Relaxed structures: P63/mcm Ti5Si3(10-10) on Pa-3 PdAs2(110)

4 cells of Ti5Si3(10-10) on 3 of PdAs2(110), with [0001] along [1-11]; the film is strained by +2.0% and −1.1% in the plane and +0.1% along its normal. The learned potential PET-MAD placed the film on the substrate, for up to three pairs of terminations. DFT then relaxed up to 6 Å on each side of the interface, with the rest of the substrate held and the rest of the film rigid, and the same atoms of each slab alone.

The interface (72 As, 36 Pd, 48 Si and 80 Ti atoms), relaxed in r2SCAN+rVV10:
236
Lattice="6.01 8.4995 0 -12.0201 8.4995 0 0 0 38.4" pbc="T T F"
As -6.762 7.328 6.812
As -0.752 7.328 6.812
As -6.762 15.827 6.812
As 0.725 3.03 7.557
As -5.285 11.529 7.557
As 0.725 11.529 7.557
As -0.819 1.123 7.826
Pd -8.903 6.635 7.827
Pd -2.894 6.635 7.827
Pd 3.116 6.635 7.827
As -6.829 9.622 7.826
As -0.819 9.622 7.826
Pd -9.095 10.618 7.849
Pd -3.084 10.618 7.849
Pd 2.926 10.618 7.849
As -2.293 4.354 8.624
As -5.27 6.436 8.559
As 0.74 6.436 8.559
As -8.303 12.854 8.624
As -2.293 12.854 8.624
As -5.27 14.935 8.559
Pd -0.003 4.247 9.698
Pd -6.013 12.746 9.698
Pd -0.003 12.746 9.698
As -9.765 9.473 9.846
As -3.755 9.473 9.846
As 2.254 9.473 9.846
Pd 0.004 0.003 9.938
Pd -6.006 8.503 9.938
Pd 0.004 8.503 9.938
As -8.299 7.57 9.951
As -2.288 7.569 9.951
As 3.722 7.57 9.951
As -3.665 4.263 10.672
As 2.345 4.263 10.672
As -3.665 12.762 10.672
As -0.692 2.176 10.955
As -6.702 10.676 10.955
As -0.692 10.676 10.955
Pd -3.002 2.15 11.932
As -6.708 5.335 11.906
As -0.698 5.336 11.906
Pd -9.011 10.65 11.932
Pd -3.002 10.65 11.932
As -6.708 13.835 11.906
Pd -3.01 6.343 11.964
Pd 3 6.343 11.964
As -5.314 7.303 11.978
As 0.696 7.303 11.978
Pd -3.01 14.842 11.964
As -5.314 15.803 11.978
As 0.699 2.125 12.943
As -5.311 10.624 12.943
As 0.699 10.624 12.943
As -8.316 8.499 13.091
As -2.306 8.5 13.091
As 3.704 8.5 13.091
As -2.311 3.251 14.038
As -3.733 5.205 14.041
Pd -0.006 4.243 14.054
As 2.311 5.203 14.069
Pd -6.021 8.495 14.077
Pd 0 8.498 14.08
As -2.316 11.732 14.093
As -8.304 11.752 14.054
Pd -6.003 12.736 14.086
Pd -0.022 12.739 14.096
As -3.703 13.715 14.111
Pd -6.008 16.985 14.079
As -3.733 8.502 15.045
As 2.282 8.464 15.044
As -0.681 6.366 15.142
As -9.728 8.48 15.063
As -6.741 6.397 15.195
As -6.662 14.873 15.253
Pd -2.996 6.374 16.094
Pd 2.978 10.594 16.142
As -0.721 1.145 16.189
As 0.685 3.106 16.177
Pd 3.039 6.351 16.161
Pd -9.004 10.612 16.152
Pd -2.992 10.574 16.227
As -5.301 11.574 16.216
Pd -3.013 14.874 16.247
As -6.702 9.615 16.267
As -0.687 9.606 16.291
As 0.667 11.62 16.26
As -2.076 4.184 17.06
As 0.732 6.344 17.106
As -5.3 6.442 17.13
As -2.088 12.71 17.225
As -8.172 12.732 17.251
As -5.331 14.881 17.334
As -2.347 7.364 18.292
As 3.715 7.595 18.294
As 2.114 9.438 18.268
As -9.781 9.589 18.308
Pd -0.096 0.112 18.387
Pd 0.035 4.294 18.417
Pd -5.909 4.369 18.426
As -8.423 7.61 18.421
Pd -0.042 8.328 18.425
Pd -5.994 12.665 18.43
Pd -6.068 8.465 18.514
As -3.692 9.365 18.467
As -3.312 4.356 19.015
As -3.647 12.736 19.01
As 2.342 4.042 19.08
Si -6.619 10.438 20.027
Si 0.112 2.287 20.075
Si -0.505 6.197 20.098
Si -5.811 6.463 20.091
Si 3.138 6.428 20.238
Si -2.768 10.796 20.247
Si 2.535 10.601 20.251
Si -3.507 14.735 20.259
Ti -6.188 14.892 20.343
Ti -0.191 10.575 20.392
Ti -1.74 8.497 20.539
Ti -3.153 6.356 20.6
Ti -10.648 8.496 20.557
Ti -7.631 12.719 20.604
Ti -9.2 10.62 20.655
Ti -4.79 4.233 20.899
Ti 4.381 8.976 20.948
Ti -1.639 3.837 21.029
Ti -7.658 7.968 21.009
Ti 1.269 7.982 21.031
Ti -4.69 9.005 21.011
Ti -1.624 13.162 20.97
Ti 1.264 4.801 21.202
Ti -4.763 12.11 21.198
Ti 0.562 2.105 22.627
Ti -0.933 6.389 22.635
Si -0.297 9.144 22.645
Ti -6.904 10.589 22.649
Si -6.104 16.34 22.622
Si -3.21 4.908 22.732
Ti -5.51 6.366 22.665
Ti 3.574 6.414 22.683
Si -3.131 7.868 22.677
Si -9.268 9.056 22.679
Ti -2.552 10.566 22.7
Ti 2.064 10.561 22.683
Si -0.252 11.946 22.71
Si -9.08 12.162 22.708
Si -6.275 13.436 22.669
Ti -3.893 14.849 22.697
Ti -1.689 3.699 24.312
Ti 1.319 4.764 24.314
Ti -7.702 7.955 24.307
Ti 1.288 7.951 24.274
Ti -4.707 9.008 24.295
Ti 4.328 9.015 24.266
Ti -4.715 12.225 24.304
Ti -1.715 13.254 24.305
Ti -4.721 4.228 24.723
Ti -3.204 6.373 24.848
Ti -10.71 8.483 24.789
Ti -1.705 8.483 24.795
Ti -9.204 10.605 24.808
Ti -7.695 12.745 24.808
Ti -6.206 14.875 24.822
Ti -0.201 10.583 24.857
Si 0.23 2.34 25.199
Si -0.623 6.129 25.198
Si -5.78 6.59 25.199
Si 3.235 6.59 25.199
Si -6.633 10.378 25.198
Si 2.382 10.378 25.198
Si -2.775 10.84 25.199
Si -3.628 14.628 25.198
Si 2.382 4.006 26.584
Si -2.775 4.464 26.585
Si -3.628 8.256 26.584
Si 5.387 8.256 26.584
Si -8.785 8.714 26.585
Si 0.23 8.714 26.585
Si -0.623 12.505 26.584
Si -5.78 12.963 26.585
Ti -1.7 2.111 26.971
Ti -0.196 4.235 26.973
Ti -7.71 6.361 26.971
Ti 1.305 6.361 26.971
Ti -6.206 8.485 26.973
Ti 2.809 8.485 26.973
Ti -4.705 10.611 26.971
Ti -3.201 12.735 26.973
Ti -4.707 5.827 27.486
Ti -1.698 6.886 27.485
Ti -10.717 10.077 27.486
Ti -1.702 10.077 27.486
Ti -7.708 11.136 27.485
Ti 1.307 11.136 27.485
Ti -7.712 14.327 27.486
Ti -4.703 15.385 27.485
Si -0.288 2.707 29.107
Ti 2.1 4.204 29.075
Ti -2.492 4.267 29.076
Si -0.103 5.768 29.108
Si -6.298 6.956 29.107
Si 2.717 6.956 29.107
Ti -8.502 8.517 29.076
Ti -3.91 8.454 29.075
Ti 0.513 8.517 29.076
Ti 5.105 8.454 29.075
Si -6.112 10.018 29.108
Si 2.903 10.018 29.108
Si -3.293 11.206 29.107
Ti -0.905 12.703 29.075
Ti -5.497 12.767 29.076
Si -3.108 14.268 29.108
Ti -4.719 5.851 30.77
Ti -1.673 6.881 30.77
Ti -10.729 10.101 30.77
Ti -1.714 10.101 30.77
Ti -7.683 11.131 30.77
Ti 1.332 11.131 30.77
Ti -7.724 14.351 30.77
Ti -4.678 15.381 30.77
Ti -1.7 2.115 31.222
Ti -0.197 4.24 31.216
Ti -7.71 6.365 31.222
Ti 1.306 6.365 31.222
Ti -6.207 8.49 31.216
Ti 2.808 8.49 31.216
Ti -4.705 10.614 31.222
Ti -3.202 12.74 31.216
Si 2.363 4.029 31.618
Si -2.75 4.455 31.618
Si -3.647 8.278 31.618
Si 5.368 8.278 31.618
Si -8.76 8.705 31.618
Si 0.255 8.705 31.618
Si -0.642 12.528 31.618
Si -5.755 12.955 31.618

The strained slab of P63/mcm Ti5Si3(10-10) alone (48 Si and 80 Ti atoms), relaxed in r2SCAN+rVV10:
128
Lattice="6.01 8.4995 0 -12.0201 8.4995 0 0 0 25.6" pbc="T T F"
Si 0.227 2.345 7.052
Si -0.645 6.146 7.052
Si -5.784 6.593 7.052
Si 3.232 6.594 7.052
Si -6.656 10.395 7.052
Si 2.36 10.396 7.052
Si -2.778 10.843 7.052
Si -3.651 14.645 7.052
Ti -4.719 4.245 7.453
Ti -3.215 6.367 7.456
Ti -10.729 8.495 7.451
Ti -1.714 8.495 7.452
Ti -9.225 10.617 7.457
Ti -0.209 10.617 7.455
Ti -7.724 12.744 7.452
Ti -6.219 14.867 7.457
Ti -1.731 3.727 7.914
Ti 1.312 4.762 7.914
Ti -7.741 7.976 7.914
Ti 1.274 7.976 7.914
Ti -4.698 9.011 7.913
Ti 4.317 9.012 7.914
Ti -4.736 12.226 7.914
Ti -1.693 13.261 7.914
Ti 0.525 2.131 9.599
Si -3.306 4.835 9.566
Ti -5.486 6.38 9.599
Ti -0.946 6.354 9.599
Ti 3.53 6.38 9.599
Si -3.125 7.899 9.565
Si -9.317 9.083 9.566
Si -0.3 9.085 9.566
Ti -6.956 10.603 9.599
Ti -2.481 10.629 9.6
Ti 2.059 10.603 9.599
Si -0.12 12.149 9.566
Si -9.134 12.15 9.566
Si -6.311 13.333 9.566
Ti -3.951 14.853 9.599
Si -6.129 16.4 9.566
Ti -1.719 3.713 11.208
Ti 1.297 4.77 11.208
Ti -7.729 7.963 11.208
Ti 1.286 7.963 11.208
Ti -4.713 9.019 11.208
Ti 4.302 9.019 11.208
Ti -4.724 12.213 11.208
Ti -1.708 13.269 11.208
Ti -4.718 4.242 11.711
Ti -3.216 6.367 11.709
Ti -10.728 8.491 11.711
Ti -1.713 8.491 11.71
Ti -9.226 10.616 11.709
Ti -0.211 10.617 11.709
Ti -7.723 12.741 11.711
Ti -6.221 14.866 11.708
Si 0.216 2.347 12.109
Si -0.638 6.135 12.108
Si -5.794 6.597 12.109
Si 3.221 6.597 12.109
Si -6.648 10.385 12.108
Si 2.367 10.385 12.108
Si -2.789 10.847 12.109
Si -3.643 14.635 12.108
Si 2.368 4.013 13.494
Si -2.79 4.471 13.495
Si -3.642 8.262 13.494
Si 5.373 8.262 13.494
Si -8.8 8.72 13.495
Si 0.215 8.72 13.495
Si -0.637 12.512 13.494
Si -5.795 12.97 13.495
Ti -1.714 2.118 13.881
Ti -0.21 4.242 13.883
Ti -7.724 6.368 13.881
Ti 1.291 6.368 13.881
Ti -6.22 8.492 13.883
Ti 2.795 8.492 13.883
Ti -4.719 10.618 13.881
Ti -3.215 12.741 13.883
Ti -4.721 5.834 14.396
Ti -1.712 6.893 14.396
Ti -10.731 10.084 14.396
Ti -1.716 10.084 14.396
Ti -7.722 11.142 14.396
Ti 1.293 11.142 14.396
Ti -7.726 14.334 14.396
Ti -4.717 15.392 14.396
Si -0.303 2.713 16.017
Ti 2.086 4.211 15.985
Ti -2.507 4.274 15.986
Si -0.117 5.775 16.018
Si -6.313 6.963 16.017
Si 2.703 6.963 16.017
Ti -8.517 8.524 15.986
Ti -3.924 8.46 15.985
Ti 0.498 8.524 15.986
Ti 5.091 8.46 15.985
Si -6.127 10.025 16.018
Si 2.888 10.025 16.018
Si -3.308 11.213 16.017
Ti -0.919 12.71 15.985
Ti -5.512 12.774 15.986
Si -3.122 14.274 16.018
Ti -4.734 5.858 17.68
Ti -1.687 6.888 17.68
Ti -10.744 10.107 17.68
Ti -1.729 10.107 17.68
Ti -7.697 11.138 17.68
Ti 1.318 11.138 17.68
Ti -7.739 14.357 17.68
Ti -4.692 15.388 17.68
Ti -1.714 2.122 18.132
Ti -0.211 4.247 18.125
Ti -7.724 6.371 18.132
Ti 1.291 6.371 18.132
Ti -6.221 8.497 18.125
Ti 2.794 8.497 18.125
Ti -4.719 10.621 18.132
Ti -3.216 12.746 18.125
Si 2.348 4.036 18.528
Si -2.764 4.462 18.528
Si -3.662 8.285 18.528
Si 5.353 8.285 18.528
Si -8.774 8.712 18.528
Si 0.241 8.712 18.528
Si -0.657 12.535 18.528
Si -5.769 12.962 18.528
